Relaxed surfaces of ZnNi5Ge3 (P63/mcm)

Miller indices refer to the conventional cell with roughly a = 7.0 Å, c = 5.1 Å. A slab's termination, or an adsorbate's site, needn't be the most stable one. Unless it was free, the lattice is the bulk crystal's, which may come from another functional.

A (10-10) slab (12 Ge, 20 Ni and 4 Zn atoms), relaxed in RPBE:
36
Lattice="5.1864 0 0 0 7.147 0 0 0 24.7061" pbc="T T F"
Ge 3.89 1.539 6.871
Ge 1.297 5.608 6.871
Ni 1.297 0.956 7.075
Ni 3.89 6.191 7.075
Ni 0 3.574 7.473
Ni 2.593 3.574 7.473
Zn 0 0 9.031
Zn 2.593 0 9.031
Ge 1.297 2.53 9.189
Ge 3.89 4.617 9.189
Ni 3.89 2.185 9.445
Ni 1.297 4.962 9.445
Ni 1.297 1.022 11.037
Ni 3.89 6.125 11.037
Ni 0 3.574 11.405
Ni 2.593 3.574 11.405
Ge 3.89 1.333 11.611
Ge 1.297 5.814 11.611
Ge 1.297 2.24 13.095
Ge 3.89 4.907 13.095
Ni 0 0 13.301
Ni 2.593 0 13.301
Ni 3.89 2.552 13.669
Ni 1.297 4.595 13.669
Ni 1.297 1.388 15.261
Ni 3.89 5.759 15.261
Ge 3.89 1.043 15.517
Ge 1.297 6.104 15.517
Zn 0 3.574 15.675
Zn 2.593 3.574 15.675
Ni 0 0 17.233
Ni 2.593 0 17.233
Ni 3.89 2.617 17.631
Ni 1.297 4.53 17.631
Ge 1.297 2.034 17.835
Ge 3.89 5.113 17.835

A (10-10) slab with H added as an adsorbate (24 Ge, 1 H, 40 Ni and 8 Zn atoms), relaxed in RPBE with the first 36 atoms held:
73
Lattice="5.1864 7.147 0 -5.1864 7.147 0 0 0 24.7061" pbc="T T F"
Ge -3.89 5.608 5.621
Ge 1.297 5.608 5.621
Ge -1.297 8.686 5.621
Ge 3.89 8.686 5.621
Ni -1.297 6.191 5.825
Ni 3.89 6.191 5.825
Ni -3.89 8.104 5.825
Ni 1.297 8.104 5.825
Ni -2.593 3.574 6.223
Ni 0 3.574 6.223
Ni 2.593 3.574 6.223
Ni 0 10.721 6.223
Zn 0 0 7.781
Zn -2.593 7.147 7.781
Zn 0 7.147 7.781
Zn 2.593 7.147 7.781
Ge 1.297 2.53 7.939
Ge -1.297 4.617 7.939
Ge 1.297 9.677 7.939
Ge -1.297 11.764 7.939
Ni -1.297 2.185 8.195
Ni 1.297 4.962 8.195
Ni -1.297 9.332 8.195
Ni 1.297 12.109 8.195
Ni -1.297 6.125 9.787
Ni 3.89 6.125 9.787
Ni -3.89 8.169 9.787
Ni 1.297 8.169 9.787
Ni -2.593 3.574 10.155
Ni 0 3.574 10.155
Ni 2.593 3.574 10.155
Ni 0 10.721 10.155
Ge -3.89 5.814 10.361
Ge 1.297 5.814 10.361
Ge -1.297 8.48 10.361
Ge 3.89 8.48 10.361
Ge 1.297 2.203 11.827
Ge -1.29 4.9 11.85
Ge 1.297 9.405 11.857
Ge -1.303 12.048 11.85
Ni 0.004 7.171 12.045
Ni 2.59 7.171 12.045
Ni -2.591 7.125 12.056
Ni -0.002 14.272 12.056
Ni -1.131 2.546 12.441
Ni 1.297 4.537 12.415
Ni -1.462 9.693 12.441
Ni 1.297 11.77 12.404
Ni -1.256 5.782 14.016
Ni 3.849 5.782 14.016
Ni 1.297 8.549 14.037
Ni -3.89 8.575 14.023
Ge 1.297 6.15 14.154
Zn -2.589 3.598 14.341
Ge -3.89 6.137 14.259
Ge -1.259 8.211 14.305
Ge 3.852 8.211 14.305
Zn -0.005 10.745 14.341
Zn 0.006 3.604 14.525
Zn 2.587 3.604 14.525
Ni 0 0.049 15.967
Ni -2.593 7.196 15.967
Ni 0.032 7.035 16.05
Ni 2.561 7.035 16.05
Ni -1.469 2.634 16.377
Ni 1.297 4.64 16.443
Ni -1.125 9.781 16.377
Ni 1.297 11.625 16.365
Ge 1.297 2.088 16.614
Ge -1.425 5.104 16.574
Ge 1.297 9.163 16.6
Ge -1.168 12.251 16.574
H 1.297 6.285 16.969

A (10-10) slab with H added as an adsorbate (24 Ge, 1 H, 40 Ni and 8 Zn atoms), relaxed in RPBE with the first 36 atoms held:
73
Lattice="5.1864 7.147 0 -5.1864 7.147 0 0 0 24.7061" pbc="T T F"
Ge -3.89 5.608 5.621
Ge 1.297 5.608 5.621
Ge -1.297 8.686 5.621
Ge 3.89 8.686 5.621
Ni -1.297 6.191 5.825
Ni 3.89 6.191 5.825
Ni -3.89 8.104 5.825
Ni 1.297 8.104 5.825
Ni -2.593 3.574 6.223
Ni 0 3.574 6.223
Ni 2.593 3.574 6.223
Ni 0 10.721 6.223
Zn 0 0 7.781
Zn -2.593 7.147 7.781
Zn 0 7.147 7.781
Zn 2.593 7.147 7.781
Ge 1.297 2.53 7.939
Ge -1.297 4.617 7.939
Ge 1.297 9.677 7.939
Ge -1.297 11.764 7.939
Ni -1.297 2.185 8.195
Ni 1.297 4.962 8.195
Ni -1.297 9.332 8.195
Ni 1.297 12.109 8.195
Ni -1.297 6.125 9.787
Ni 3.89 6.125 9.787
Ni -3.89 8.169 9.787
Ni 1.297 8.169 9.787
Ni -2.593 3.574 10.155
Ni 0 3.574 10.155
Ni 2.593 3.574 10.155
Ni 0 10.721 10.155
Ge -3.89 5.814 10.361
Ge 1.297 5.814 10.361
Ge -1.297 8.48 10.361
Ge 3.89 8.48 10.361
Ge 1.348 2.259 11.832
Ge -1.374 4.921 11.843
Ge 1.281 9.419 11.861
Ge -1.382 12.031 11.862
Ni -0.054 7.086 12.035
Ni 2.532 7.256 12.036
Ni -2.651 7.224 12.051
Ni -0.073 14.149 12.065
Ni -1.246 9.653 12.407
Ni 1.359 11.79 12.426
Ni -0.988 2.612 12.458
Ni 1.057 4.613 12.472
Ni -1.373 5.696 14.042
Ni 3.566 5.745 14.038
Ni -4.134 8.533 13.984
Ni 1.083 8.521 14.022
Ge 3.684 8.165 14.13
Ge -1.486 8.13 14.233
Zn 2.486 3.458 14.268
Ge -4.283 6.115 14.314
Zn 2.505 10.682 14.344
Ge 1.103 6.096 14.354
Zn -0.116 10.767 14.354
Zn -0.116 3.524 14.86
Ni -2.851 7.074 15.87
Ni -0.237 7.113 16.016
Ni 2.468 7.288 16.049
Ni -0.211 0.536 16.148
Ni 1.766 4.636 16.268
Ni -1.315 10.057 16.442
Ni 1.14 11.613 16.355
Ni 3.263 9.784 16.509
Ge 1.542 2.156 16.598
Ge 0.933 9.163 16.62
Ge -1.155 12.501 16.645
Ge -1.627 5.103 16.656
H 3.639 8.201 17.03

A (10-10) slab with S added as an adsorbate (24 Ge, 40 Ni, 1 S and 8 Zn atoms), relaxed in RPBE with the first 36 atoms held:
73
Lattice="5.1864 7.147 0 -5.1864 7.147 0 0 0 24.7061" pbc="T T F"
Ge -3.89 5.608 5.621
Ge 1.297 5.608 5.621
Ge -1.297 8.686 5.621
Ge 3.89 8.686 5.621
Ni -1.297 6.191 5.825
Ni 3.89 6.191 5.825
Ni -3.89 8.104 5.825
Ni 1.297 8.104 5.825
Ni -2.593 3.574 6.223
Ni 0 3.574 6.223
Ni 2.593 3.574 6.223
Ni 0 10.721 6.223
Zn 0 0 7.781
Zn -2.593 7.147 7.781
Zn 0 7.147 7.781
Zn 2.593 7.147 7.781
Ge 1.297 2.53 7.939
Ge -1.297 4.617 7.939
Ge 1.297 9.677 7.939
Ge -1.297 11.764 7.939
Ni -1.297 2.185 8.195
Ni 1.297 4.962 8.195
Ni -1.297 9.332 8.195
Ni 1.297 12.109 8.195
Ni -1.297 6.125 9.787
Ni 3.89 6.125 9.787
Ni -3.89 8.169 9.787
Ni 1.297 8.169 9.787
Ni -2.593 3.574 10.155
Ni 0 3.574 10.155
Ni 2.593 3.574 10.155
Ni 0 10.721 10.155
Ge -3.89 5.814 10.361
Ge 1.297 5.814 10.361
Ge -1.297 8.48 10.361
Ge 3.89 8.48 10.361
Ge -1.297 12.079 11.825
Ge 1.311 2.245 11.855
Ge -1.297 4.903 11.856
Ge 1.283 9.392 11.855
Ni -2.589 7.114 12.037
Ni -0.004 7.114 12.037
Ni 0.009 0.042 12.064
Ni 2.584 7.189 12.064
Ni -1.297 2.556 12.376
Ni 1.474 4.6 12.44
Ni -1.297 9.736 12.442
Ni 1.119 11.747 12.44
Ni -1.297 5.726 14.049
Ni 3.89 5.754 14.003
Ni -3.782 8.523 14.033
Ni 1.189 8.523 14.033
Ge -1.297 8.111 14.186
Ge 3.89 8.177 14.208
Zn 0.021 3.545 14.333
Ge -3.88 6.095 14.295
Ge 1.287 6.095 14.295
Zn 2.572 10.692 14.333
Zn -2.566 10.711 14.539
Zn -0.028 10.711 14.539
Ni 0 0.043 15.962
Ni 2.593 7.19 15.962
Ni -2.58 7.178 16.09
Ni -0.013 7.178 16.09
Ni -1.297 2.556 16.309
Ni 1.177 4.538 16.374
Ni 1.416 11.685 16.374
Ge -1.297 5.031 16.531
Ge 1.212 2.087 16.572
Ge 1.381 9.234 16.572
Ni -1.297 9.947 16.623
Ge -1.297 12.362 16.657
S -1.297 8.021 17.734

A (10-10) slab with S added as an adsorbate (24 Ge, 40 Ni, 1 S and 8 Zn atoms), relaxed in RPBE with the first 36 atoms held:
73
Lattice="5.1864 7.147 0 -5.1864 7.147 0 0 0 24.7061" pbc="T T F"
Ge -3.89 5.608 5.621
Ge 1.297 5.608 5.621
Ge -1.297 8.686 5.621
Ge 3.89 8.686 5.621
Ni -1.297 6.191 5.825
Ni 3.89 6.191 5.825
Ni -3.89 8.104 5.825
Ni 1.297 8.104 5.825
Ni -2.593 3.574 6.223
Ni 0 3.574 6.223
Ni 2.593 3.574 6.223
Ni 0 10.721 6.223
Zn 0 0 7.781
Zn -2.593 7.147 7.781
Zn 0 7.147 7.781
Zn 2.593 7.147 7.781
Ge 1.297 2.53 7.939
Ge -1.297 4.617 7.939
Ge 1.297 9.677 7.939
Ge -1.297 11.764 7.939
Ni -1.297 2.185 8.195
Ni 1.297 4.962 8.195
Ni -1.297 9.332 8.195
Ni 1.297 12.109 8.195
Ni -1.297 6.125 9.787
Ni 3.89 6.125 9.787
Ni -3.89 8.169 9.787
Ni 1.297 8.169 9.787
Ni -2.593 3.574 10.155
Ni 0 3.574 10.155
Ni 2.593 3.574 10.155
Ni 0 10.721 10.155
Ge -3.89 5.814 10.361
Ge 1.297 5.814 10.361
Ge -1.297 8.48 10.361
Ge 3.89 8.48 10.361
Ge 1.371 2.226 11.82
Ge -1.366 4.897 11.837
Ge 1.257 9.384 11.873
Ge -1.367 12.047 11.856
Ni -0.001 7.115 12.027
Ni -0.019 14.217 12.031
Ni -2.591 7.16 12.077
Ni 2.583 7.262 12.081
Ni -1.34 9.675 12.433
Ni 1.337 11.76 12.377
Ni -0.965 2.557 12.453
Ni 0.995 4.532 12.485
Ni 3.773 5.777 14.024
Ni -3.981 8.571 14.005
Ni -1.201 5.673 14.054
Ni 1.155 8.561 14.095
Ge -4.091 6.135 14.195
Ge 1.263 6.152 14.191
Ge 3.764 8.192 14.234
Zn 2.549 10.713 14.227
Ge -1.382 8.133 14.263
Zn -0.059 10.772 14.346
Zn 2.537 3.584 14.38
Zn 0 3.518 14.83
Ni -2.689 6.963 15.863
Ni -0.058 0.186 16
Ni -0.081 7.095 16.039
Ni 2.514 7.08 16.022
Ni 3.293 9.598 16.238
Ni -1.235 9.905 16.382
Ni 1.155 11.523 16.409
Ni 1.806 4.395 16.642
Ge -1.658 4.912 16.551
Ge -3.598 9.107 16.631
Ge 1.046 9.091 16.7
Ge -1.121 12.371 16.655
S 0.263 5.566 17.69

A (10-10) slab (24 Ge, 40 Ni and 8 Zn atoms), relaxed in RPBE with the first 36 atoms held:
72
Lattice="5.1864 7.147 0 -5.1864 7.147 0 0 0 24.7061" pbc="T T F"
Ge -3.89 5.608 5.621
Ge 1.297 5.608 5.621
Ge -1.297 8.686 5.621
Ge 3.89 8.686 5.621
Ni -1.297 6.191 5.825
Ni 3.89 6.191 5.825
Ni -3.89 8.104 5.825
Ni 1.297 8.104 5.825
Ni -2.593 3.574 6.223
Ni 0 3.574 6.223
Ni 2.593 3.574 6.223
Ni 0 10.721 6.223
Zn 0 0 7.781
Zn -2.593 7.147 7.781
Zn 0 7.147 7.781
Zn 2.593 7.147 7.781
Ge 1.297 2.53 7.939
Ge -1.297 4.617 7.939
Ge 1.297 9.677 7.939
Ge -1.297 11.764 7.939
Ni -1.297 2.185 8.195
Ni 1.297 4.962 8.195
Ni -1.297 9.332 8.195
Ni 1.297 12.109 8.195
Ni -1.297 6.125 9.787
Ni 3.89 6.125 9.787
Ni -3.89 8.169 9.787
Ni 1.297 8.169 9.787
Ni -2.593 3.574 10.155
Ni 0 3.574 10.155
Ni 2.593 3.574 10.155
Ni 0 10.721 10.155
Ge -3.89 5.814 10.361
Ge 1.297 5.814 10.361
Ge -1.297 8.48 10.361
Ge 3.89 8.48 10.361
Ge 1.332 2.241 11.831
Ge -1.377 4.9 11.833
Ge 1.277 9.411 11.855
Ge -1.357 12.047 11.86
Ni -0.037 7.072 12.027
Ni -0.041 14.199 12.032
Ni -2.632 7.226 12.054
Ni 2.559 7.268 12.082
Ni 1.033 4.566 12.439
Ni -1.279 9.674 12.414
Ni 1.306 11.783 12.42
Ni -1.062 2.561 12.454
Ni -1.467 5.746 13.999
Ni 3.745 5.786 14.02
Ni 1.091 8.524 14.014
Ni -4.11 8.566 13.997
Zn 2.493 3.537 14.306
Ge -4.064 6.127 14.289
Ge 1.187 6.093 14.253
Ge -1.408 8.182 14.28
Ge 3.715 8.222 14.269
Zn 2.472 10.698 14.335
Zn -0.109 10.764 14.389
Zn -0.124 3.618 14.689
Ni -2.742 7.185 15.935
Ni -0.158 6.995 15.986
Ni 2.45 7.16 16.005
Ni 5.052 7.289 16.008
Ni 1.571 4.58 16.338
Ni -1.8 2.576 16.372
Ni -1.381 9.88 16.385
Ni 1.11 11.568 16.41
Ge 1.298 2.111 16.585
Ge -1.617 5.077 16.587
Ge 1.015 9.085 16.631
Ge -1.285 12.361 16.639

A (11-22) slab (30 Ge, 50 Ni and 10 Zn atoms), relaxed in RPBE:
90
Lattice="8.8306 0 0 0 12.379 0 0 0 23.3531" pbc="T T F"
Ge 8.589 0 6.797
Zn 1.626 6.19 6.843
Ge 8.179 3.847 7.12
Ge 8.179 8.532 7.12
Zn 5.895 0 7.207
Ge 2.418 0 7.532
Ni 4.034 1.68 7.478
Ge 3.222 3.878 7.462
Ni 3.961 6.19 7.511
Ge 3.222 8.501 7.462
Ni 4.034 10.699 7.478
Ni 1.235 2.13 7.62
Ni 5.749 3.876 7.642
Ni 5.749 8.503 7.642
Ni 1.235 10.249 7.62
Ni 8.215 6.19 7.794
Ni 7.487 1.832 8.223
Ni 7.487 10.547 8.223
Ge 6.02 6.19 8.617
Ni 1.151 4.438 8.709
Ni 1.151 7.941 8.709
Ni 0.544 0 9.207
Ni 4.338 0 9.353
Ge 5.388 2.259 9.427
Ge 5.388 10.12 9.427
Ni 7.351 4.258 9.6
Zn 2.744 6.19 9.599
Ni 7.351 8.121 9.6
Ni 2.87 2.456 9.734
Ni 2.87 9.923 9.734
Zn 6.894 0 9.815
Ni 4.603 4.541 9.808
Ni 4.603 7.838 9.808
Ge 0.367 2.447 9.874
Ge 0.367 9.932 9.874
Ge 0.137 6.19 10.122
Ge 2.528 0 10.822
Ni 7.249 2.007 11.285
Ni 7.249 10.372 11.285
Ni 6.946 6.19 11.382
Ge 2.788 4.001 11.538
Ge 2.788 8.378 11.538
Zn 0 0 11.677
Ni 4.415 1.418 11.677
Ni 0 4.18 11.677
Zn 4.415 6.19 11.677
Ni 0 8.199 11.677
Ni 4.415 10.961 11.677
Ge 6.042 4.001 11.815
Ge 6.042 8.378 11.815
Ni 1.884 6.19 11.971
Ni 1.582 2.007 12.068
Ni 1.582 10.372 12.068
Ge 6.303 0 12.531
Ge 8.693 6.19 13.231
Zn 1.936 0 13.538
Ge 8.463 2.447 13.479
Ni 4.227 4.541 13.546
Ni 4.227 7.838 13.546
Ge 8.463 9.932 13.479
Ni 5.961 2.456 13.619
Ni 5.961 9.923 13.619
Ni 1.479 4.258 13.753
Zn 6.087 6.19 13.754
Ni 1.479 8.121 13.753
Ge 3.443 2.259 13.926
Ge 3.443 10.12 13.926
Ni 4.492 0 14
Ni 8.286 0 14.147
Ni 7.679 4.438 14.644
Ni 7.679 7.941 14.644
Ge 2.811 6.19 14.736
Ni 1.344 1.832 15.13
Ni 1.344 10.547 15.13
Ni 0.616 6.19 15.559
Ni 7.595 2.13 15.733
Ni 3.081 3.876 15.711
Ni 3.081 8.503 15.711
Ni 7.595 10.249 15.733
Ge 6.413 0 15.821
Ni 4.87 6.19 15.842
Ni 4.796 1.68 15.875
Ge 5.609 3.878 15.891
Ge 5.609 8.501 15.891
Ni 4.796 10.699 15.875
Zn 2.936 0 16.146
Ge 0.651 3.847 16.233
Ge 0.651 8.532 16.233
Zn 7.205 6.19 16.51
Ge 0.241 0 16.556
